Relaxed structures: P63/mmc PdTe(0001) on P42/nmc ZrO2(101)

3 cells of PdTe(0001) on 2 of ZrO2(101), with [01-10] along [010]; the film is strained by +1.1% and −0.4% in the plane and −0.1% along its normal. The learned potential PET-MAD placed the film on the substrate, for up to three pairs of terminations. DFT then relaxed up to 6 Å on each side of the interface, with the rest of the substrate held and the rest of the film rigid, and the same atoms of each slab alone.

The interface (56 O, 15 Pd, 15 Te and 28 Zr atoms), relaxed in r2SCAN+rVV10:
114
Lattice="-7.1917 0 0 -3.5958 -6.3232 0 0 0 48" pbc="T T F"
O -5.413 -0.567 7.112
O -1.818 -0.567 7.112
O -7.19 -4.065 7.327
O -3.594 -4.065 7.327
Zr -8.994 -5.008 7.941
Zr -5.399 -5.008 7.941
Zr -7.173 -1.747 8.058
Zr -3.577 -1.747 8.058
O -5.387 -2.622 8.63
O -1.791 -2.622 8.63
O -7.2 -6.211 8.889
O -3.604 -6.211 8.889
O -8.995 -4.787 10.025
O -5.399 -4.787 10.025
O -7.187 -2.025 10.293
O -3.591 -2.025 10.293
Zr -7.19 -6.034 10.94
Zr -3.594 -6.034 10.94
Zr -5.392 -2.908 10.886
Zr -1.796 -2.908 10.886
O -5.393 -0.58 11.512
O -1.797 -0.58 11.512
O -7.193 -4.152 11.792
O -3.597 -4.152 11.792
O -5.394 -2.713 12.975
O -1.798 -2.713 12.975
O -7.192 -6.301 13.27
O -3.596 -6.301 13.27
Zr -7.192 -3.995 13.862
Zr -3.596 -3.995 13.862
Zr -5.394 -0.834 13.862
Zr -1.798 -0.834 13.862
O -8.99 -4.852 14.454
O -5.394 -4.852 14.454
O -7.192 -2.117 14.749
O -3.596 -2.117 14.749
O -5.394 -0.668 15.933
O -1.798 -0.668 15.933
O -7.192 -4.256 16.228
O -3.596 -4.256 16.228
Zr -8.99 -5.112 16.82
Zr -5.394 -5.112 16.82
Zr -7.192 -1.951 16.82
Zr -3.596 -1.951 16.82
O -5.394 -2.807 17.412
O -1.798 -2.807 17.412
O -7.192 -0.072 17.707
O -3.596 -0.072 17.707
O -8.99 -4.946 18.891
O -5.394 -4.946 18.891
O -7.192 -2.211 19.186
O -3.596 -2.211 19.186
Zr -7.192 -6.229 19.778
Zr -3.596 -6.229 19.778
Zr -5.394 -3.067 19.778
Zr -1.798 -3.067 19.778
O -5.394 -0.762 20.37
O -1.798 -0.762 20.37
O -7.192 -4.35 20.665
O -3.596 -4.35 20.665
O -5.381 -2.899 21.84
O -1.763 -2.903 21.855
O -7.196 -0.174 22.144
O -3.61 -0.145 22.138
Zr -7.221 -4.199 22.749
Zr -3.638 -4.181 22.732
Zr -1.819 -1.014 22.691
Zr -5.399 -1.022 22.758
O -5.417 -5.041 23.336
O -9.031 -5.03 23.351
O -3.594 -2.284 23.584
O -7.089 -2.328 23.653
O -1.72 -0.873 24.715
O -5.281 -0.806 24.835
O -3.655 -4.404 25.048
O -7.232 -4.543 25.098
Zr -3.617 -2.136 25.637
Zr -5.454 -5.362 25.69
Zr -9.124 -5.235 25.697
Zr -7.236 -2.118 25.682
O -1.816 -3.032 26.216
O -5.443 -2.997 26.314
O -7.173 -0.202 26.521
O -3.261 -0.385 26.621
Pd -3.807 -5.226 28.33
Pd -6.243 -3.523 28.453
Pd -2.713 -0.637 28.692
Te -8.22 -5.182 28.87
Te -3.871 -2.994 29.631
Te -7.452 -1.324 29.62
Pd -9.805 -5.248 31.006
Pd -6.097 -3.144 31.165
Pd -2.409 -1.277 31.214
Te -4.928 -5.362 32.413
Te -4.88 -1.074 32.538
Te -8.467 -3.349 32.553
Pd -9.675 -5.379 33.952
Pd -6.079 -3.271 33.952
Pd -2.483 -1.163 33.952
Te -7.271 -5.378 35.377
Te -3.675 -3.27 35.377
Te -7.271 -1.162 35.377
Pd -9.684 -5.381 36.794
Pd -6.088 -3.273 36.794
Pd -2.492 -1.166 36.794
Te -4.892 -5.384 38.25
Te -8.488 -3.277 38.25
Te -4.892 -1.169 38.25
Pd -9.679 -5.386 39.663
Pd -6.083 -3.278 39.663
Pd -2.487 -1.17 39.663
Te -7.27 -5.385 40.919
Te -3.674 -3.277 40.919
Te -7.27 -1.17 40.919

The strained slab of P63/mmc PdTe(0001) alone (15 Pd and 15 Te atoms), relaxed in r2SCAN+rVV10:
30
Lattice="-7.1917 0 0 -3.5958 -6.3232 0 0 0 25.6" pbc="T T F"
Te -2.469 -1.201 6.711
Te -9.659 -5.71 6.759
Te -6.022 -2.933 6.772
Pd -4.949 -5.255 7.526
Pd -8.501 -3.452 7.535
Pd -7.475 -5.958 8.397
Pd -3.856 -2.727 8.439
Pd -10.052 -5.454 9.357
Pd -6.466 -3.073 9.368
Te -5.356 -5.375 10.294
Te -8.949 -3.157 10.328
Te -4.974 -1.106 10.493
Pd -9.628 -5.311 11.988
Pd -6.032 -3.203 11.988
Pd -2.437 -1.096 11.988
Te -7.224 -5.31 13.414
Te -3.628 -3.202 13.414
Te -7.224 -1.095 13.414
Pd -9.637 -5.313 14.831
Pd -6.041 -3.206 14.831
Pd -2.445 -1.098 14.831
Te -4.845 -5.317 16.286
Te -8.441 -3.209 16.286
Te -4.845 -1.101 16.286
Pd -9.632 -5.318 17.699
Pd -6.036 -3.21 17.699
Pd -2.441 -1.102 17.699
Te -7.223 -5.317 18.956
Te -3.627 -3.21 18.956
Te -7.223 -1.102 18.956

The interface (56 O, 15 Pd, 15 Te and 28 Zr atoms), relaxed in r2SCAN+rVV10:
114
Lattice="-7.1917 0 0 -3.5958 -6.3232 0 0 0 48" pbc="T T F"
O -5.413 -0.567 6.943
O -1.818 -0.567 6.943
O -7.19 -4.065 7.158
O -3.594 -4.065 7.158
Zr -8.994 -5.008 7.772
Zr -5.399 -5.008 7.772
Zr -7.173 -1.747 7.889
Zr -3.577 -1.747 7.889
O -5.387 -2.622 8.461
O -1.791 -2.622 8.461
O -7.2 -6.211 8.72
O -3.604 -6.211 8.72
O -8.995 -4.787 9.856
O -5.399 -4.787 9.856
O -7.187 -2.025 10.124
O -3.591 -2.025 10.124
Zr -5.392 -2.908 10.717
Zr -1.796 -2.908 10.717
Zr -7.19 -6.034 10.771
Zr -3.594 -6.034 10.771
O -5.393 -0.58 11.343
O -1.797 -0.58 11.343
O -7.193 -4.152 11.623
O -3.597 -4.152 11.623
O -5.394 -2.713 12.806
O -1.798 -2.713 12.806
O -7.192 -6.301 13.101
O -3.596 -6.301 13.101
Zr -7.192 -3.995 13.693
Zr -3.596 -3.995 13.693
Zr -5.394 -0.834 13.693
Zr -1.798 -0.834 13.693
O -8.99 -4.852 14.285
O -5.394 -4.852 14.285
O -7.192 -2.117 14.58
O -3.596 -2.117 14.58
O -5.394 -0.668 15.764
O -1.798 -0.668 15.764
O -7.192 -4.256 16.059
O -3.596 -4.256 16.059
Zr -8.99 -5.112 16.651
Zr -5.394 -5.112 16.651
Zr -7.192 -1.951 16.651
Zr -3.596 -1.951 16.651
O -5.394 -2.807 17.243
O -1.798 -2.807 17.243
O -7.192 -0.072 17.538
O -3.596 -0.072 17.538
O -8.99 -4.946 18.722
O -5.394 -4.946 18.722
O -7.192 -2.211 19.017
O -3.596 -2.211 19.017
Zr -7.192 -6.229 19.609
Zr -3.596 -6.229 19.609
Zr -5.394 -3.067 19.609
Zr -1.798 -3.067 19.609
O -5.394 -0.762 20.201
O -1.798 -0.762 20.201
O -7.192 -4.35 20.496
O -3.596 -4.35 20.496
O -5.322 -2.899 21.68
O -1.819 -2.909 21.679
O -3.594 -0.184 21.983
O -7.219 -0.128 21.966
Zr -7.256 -4.183 22.549
Zr -5.429 -1.012 22.53
Zr -3.618 -4.181 22.589
Zr -1.793 -1.03 22.588
O -9.009 -5.069 23.146
O -5.456 -4.999 23.209
O -7.178 -2.298 23.356
O -3.498 -2.308 23.531
O -5.469 -0.886 24.569
O -1.511 -0.768 24.635
O -7.307 -4.324 24.858
O -3.604 -4.596 24.953
Zr -5.569 -5.211 25.427
Zr -7.21 -2.132 25.439
Zr -9.011 -5.383 25.523
Zr -3.624 -2.134 25.575
O -5.416 -3.114 26.01
O -1.841 -2.922 26.127
O -3.548 -0.177 26.148
O -6.684 -0.431 26.669
Te -4.425 -6.274 28.376
Te -7.951 -4.428 28.642
Te -4.348 -2.153 28.767
Pd -3.205 -4.358 29.847
Pd -6.848 -2.185 29.804
Pd -3.173 -0.09 29.974
Te -5.613 -4.376 31.3
Te -2.033 -2.228 31.251
Te -5.712 -0.135 31.374
Pd -3.282 -4.395 32.745
Pd -6.891 -2.219 32.724
Pd -3.247 -0.152 32.775
Te -8.066 -4.353 34.16
Te -4.47 -2.246 34.16
Te -0.875 -0.138 34.16
Pd -3.279 -4.353 35.584
Pd -6.875 -2.245 35.584
Pd -3.279 -0.138 35.584
Te -5.682 -4.356 37.007
Te -2.086 -2.248 37.007
Te -5.682 -0.14 37.007
Pd -3.271 -4.357 38.365
Pd -6.867 -2.249 38.365
Pd -3.271 -0.141 38.365
Te -8.085 -4.364 40.073
Te -4.489 -2.256 40.073
Te -0.893 -0.149 40.073
Pd -3.308 -4.366 41.064
Pd -6.903 -2.258 41.064
Pd -3.307 -0.15 41.064

The strained slab of P63/mmc PdTe(0001) alone (15 Pd and 15 Te atoms), relaxed in r2SCAN+rVV10:
30
Lattice="-7.1917 0 0 -3.5958 -6.3232 0 0 0 25.6" pbc="T T F"
Te -8.051 -4.371 6.578
Te -4.455 -2.263 6.578
Te -0.86 -0.155 6.578
Pd -3.269 -4.371 7.834
Pd -6.865 -2.263 7.834
Pd -3.269 -0.155 7.834
Te -5.671 -4.37 9.247
Te -2.076 -2.262 9.247
Te -5.671 -0.155 9.247
Pd -3.266 -4.365 10.702
Pd -6.862 -2.258 10.702
Pd -3.266 -0.15 10.702
Te -8.048 -4.363 12.118
Te -4.452 -2.256 12.118
Te -0.857 -0.148 12.118
Pd -3.261 -4.363 13.543
Pd -6.856 -2.255 13.543
Pd -3.261 -0.148 13.543
Te -5.664 -4.365 14.966
Te -2.068 -2.258 14.966
Te -5.664 -0.15 14.966
Pd -3.253 -4.367 16.324
Pd -6.849 -2.259 16.324
Pd -3.253 -0.151 16.324
Te -8.066 -4.374 18.031
Te -4.471 -2.266 18.031
Te -0.875 -0.159 18.031
Pd -3.289 -4.376 19.022
Pd -6.885 -2.268 19.022
Pd -3.289 -0.16 19.022
